Relaxed structures from a DFT study of a vacancy of O at the 180° domain wall on (010) in polar orthorhombic (Pca21) Hf0.5Zr0.5O2

They can include metastable forms and reference structures, such as a clean host or a free molecule. Learned potentials proposed many of the starting structures, and made any amorphous part.

The defect with the wall at one place (Hf28O111Zr28, charge +2), relaxed in r2SCAN+rVV10:
167
Lattice="5.0629 5.2509 0 -5.0629 5.2509 0 0.001 0.0001 35.2089" pbc="T T T"
O -1.247 1.382 0.22
O -3.795 6.512 0.224
O 1.268 6.512 0.224
O -1.247 6.632 0.22
Hf 0.044 2.813 1.128
Zr -2.488 5.084 1.133
Zr 2.575 5.085 1.133
Hf 0.044 8.064 1.127
O -3.15 3.286 2.102
O 1.915 3.285 2.101
O -0.607 4.563 2.13
O -0.607 9.815 2.129
O -0.585 1.951 2.881
O -3.127 5.903 2.906
O 1.936 5.904 2.906
O -0.586 7.202 2.879
Hf 0.063 0.187 3.817
Hf 0.064 5.44 3.818
Zr -2.466 7.715 3.808
Zr 2.595 7.715 3.811
O -1.214 3.88 4.818
O -3.759 4.024 4.816
O 1.303 4.024 4.812
O -1.212 9.129 4.813
O -1.187 1.245 5.229
O 1.329 1.407 5.227
O -1.188 6.493 5.229
O 1.327 6.664 5.228
Hf 0.055 2.806 6.133
Zr -2.485 5.104 6.141
Zr 2.583 5.102 6.144
Hf 0.045 8.06 6.14
O -3.21 3.336 7.185
O 1.874 3.321 7.161
O -0.669 4.523 7.205
O -0.65 9.795 7.194
O -0.6 1.939 7.891
O -3.151 5.932 7.919
O 1.896 5.941 7.9
O -0.622 7.192 7.887
Hf 0.088 0.171 8.833
Hf 0.061 5.438 8.813
Zr -2.47 7.728 8.825
Zr 2.634 7.732 8.804
O 1.287 4.049 9.829
O -1.233 3.872 9.919
O -3.739 4.072 9.933
O -1.203 9.11 9.874
O 3.905 6.441 10.226
O 1.371 6.704 10.239
O 1.361 1.428 10.286
O -1.159 6.466 10.253
Hf 0.085 8.038 11.123
Hf 0.038 2.783 11.175
Zr 2.55 5.118 11.153
Zr -2.449 5.141 11.252
O 1.751 3.388 12.18
O -0.773 4.42 12.372
O 1.684 8.744 12.395
O -0.912 9.54 12.391
O -0.699 1.77 12.812
O -0.527 7.031 12.811
O 1.9 5.96 12.914
O -3.171 6.12 13.068
Zr -2.145 7.939 13.639
Zr -2.346 2.499 13.841
Hf -4.908 5.294 13.79
Hf 0.148 5.356 13.932
O 1.477 3.948 14.892
O -1.001 9.062 14.949
O -1.051 3.743 14.984
O -3.596 4.241 15.036
O -1.23 6.454 15.211
O -0.716 1.147 15.306
O 1.497 6.695 15.269
Zr 2.783 5.08 16.314
Hf 0.214 8.039 16.334
Hf 0.201 2.795 16.396
Zr -2.229 5.015 16.395
O 2.028 3.285 17.207
O -3.076 3.283 17.318
O -0.488 4.446 17.337
O -0.578 9.699 17.353
O -3.261 6.03 17.78
O -0.598 7.039 17.898
O -0.628 1.857 17.962
O 1.957 5.902 17.962
Hf 0.137 0.151 19.017
Zr -2.355 7.709 18.993
Zr 2.682 7.683 19.042
Hf 0.185 5.403 19.063
O -1.075 3.824 19.94
O -3.624 4.035 19.93
O 1.452 4.003 19.927
O -1.079 9.065 19.951
O -1.116 6.467 20.322
O -3.643 6.632 20.282
O -1.108 1.201 20.359
O 1.399 6.619 20.354
Hf 0.166 2.77 21.351
Zr -2.368 5.066 21.363
Zr 2.695 5.051 21.381
Hf 0.157 8.04 21.366
O 2.015 3.247 22.259
O -3.048 3.256 22.255
O -0.496 4.543 22.275
O -0.508 9.791 22.296
O -0.549 1.911 23.026
O -3.101 5.894 23.042
O -0.556 7.152 23.02
O 1.975 5.887 23.059
Hf 0.098 5.414 24.046
Zr -2.436 7.686 24.049
Zr 2.629 7.689 24.044
Hf 0.096 0.169 24.053
O 1.311 3.863 24.937
O -1.205 3.992 24.935
O 1.312 9.116 24.935
O -1.206 9.243 24.939
O -1.178 1.25 25.393
O -1.178 6.498 25.389
O -3.724 6.608 25.389
O 1.336 6.609 25.387
Hf 0.045 2.798 26.344
Hf 0.046 8.049 26.343
Zr -2.483 5.061 26.354
Zr 2.578 5.063 26.353
O -1.839 3.257 27.264
O -4.381 4.558 27.292
O 0.681 4.559 27.292
O -1.84 8.507 27.264
O 0.678 1.924 28.047
O 0.678 7.175 28.047
O -1.842 5.896 28.072
O 3.221 5.895 28.073
Hf 0.023 0.169 29.035
Hf 0.023 5.42 29.036
Zr -2.509 7.7 29.031
Zr 2.553 7.7 29.031
O 1.276 3.865 29.971
O -1.241 4.003 29.968
O 3.822 4.003 29.968
O 1.276 9.116 29.972
O -1.236 1.376 30.399
O -3.784 6.493 30.397
O 1.28 6.494 30.397
O -1.236 6.627 30.399
Hf 0.013 2.801 31.346
Hf 0.012 8.052 31.347
Zr -2.518 5.076 31.355
Zr 2.545 5.076 31.355
O -1.863 3.271 32.294
O 0.654 4.563 32.319
O -1.863 8.522 32.294
O 0.654 9.814 32.319
O 0.657 1.94 33.076
O -1.867 5.896 33.104
O 3.196 5.896 33.104
O 0.657 7.191 33.076
Hf 0.011 0.185 34.038
Hf 0.011 5.435 34.038
Zr -2.52 7.704 34.032
Zr 2.543 7.704 34.032
O -1.22 3.891 34.979
O -3.766 4.001 34.98
O 1.296 4.002 34.98
O -1.22 9.142 34.978
